Relaxed surfaces of P2CrAlO2N4 (P-1)

Miller indices refer to the conventional cell with roughly a = 6.2 Å, b = 5.6 Å, c = 5.5 Å, alpha = 90.0°, beta = 101.5°, gamma = 77.0°. A slab's termination, or an adsorbate's site, needn't be the most stable one. Unless it was free, the lattice is the bulk crystal's, which may come from another functional.

A (100) slab (8 Al, 8 Cr, 32 N, 16 O and 16 P atoms), relaxed in r2SCAN:
80
Lattice="5.6019 0 0 0.0097 10.8974 0 0 0 25.8719" pbc="T T F"
N 0.688 0.834 7.146
N 3.482 0.866 7.084
N 0.692 6.282 7.146
N 3.486 6.315 7.084
P 2.103 0.812 7.914
P 4.867 0.807 7.897
P 2.108 6.261 7.914
P 4.872 6.256 7.897
O 2.161 4.771 8.641
O 2.166 10.22 8.641
O 4.82 4.79 8.659
O 4.825 10.238 8.659
Cr 0.689 3.428 8.926
Cr 0.694 8.877 8.926
N 2.121 2.065 9.037
N 4.849 2.098 8.976
Al 3.484 3.496 9.011
N 2.126 7.514 9.037
N 4.853 7.547 8.976
Al 3.489 8.945 9.011
N 0.733 3.39 10.91
N 3.498 3.408 10.921
N 0.738 8.839 10.91
N 3.503 8.857 10.921
Al 2.116 1.969 11.017
Cr 4.919 2.008 10.998
Al 2.121 7.418 11.017
Cr 4.924 7.456 10.998
O 0.761 0.587 11.05
O 3.465 0.597 11.084
O 0.766 6.035 11.05
O 3.47 6.046 11.084
P 0.722 4.694 11.89
P 3.512 4.691 11.903
P 0.726 10.142 11.89
P 3.517 10.14 11.903
N 2.11 4.702 12.785
N 4.924 4.731 12.784
N 2.115 10.15 12.785
N 4.929 10.18 12.784
N 2.108 1.979 13.088
N 4.922 2.009 13.087
N 2.113 7.428 13.088
N 4.927 7.457 13.087
P 0.709 2.017 13.982
P 3.52 2.019 13.969
P 0.714 7.465 13.982
P 3.525 7.468 13.969
O 0.665 0.675 14.822
O 3.563 0.664 14.788
O 0.67 6.124 14.822
O 3.567 6.113 14.788
Cr 2.114 4.703 14.874
Al 4.916 4.741 14.855
Cr 2.119 10.151 14.874
Al 4.921 10.19 14.855
N 0.697 3.32 14.962
N 3.534 3.302 14.951
N 0.702 8.769 14.962
N 3.539 8.751 14.951
N 4.911 4.645 16.835
N 4.916 10.094 16.835
Al 3.548 3.214 16.861
Cr 0.741 3.282 16.946
N 2.184 4.612 16.896
Cr 0.746 8.731 16.946
Al 3.553 8.663 16.861
N 2.189 10.061 16.896
O 2.212 1.921 17.213
O 4.871 1.939 17.231
O 2.217 7.369 17.213
O 4.876 7.388 17.231
P 4.924 0.449 17.958
P 2.161 0.455 17.975
P 2.166 5.903 17.975
P 4.929 5.898 17.958
N 0.738 0.428 18.725
N 0.743 5.877 18.725
N 3.546 0.395 18.788
N 3.551 5.844 18.788
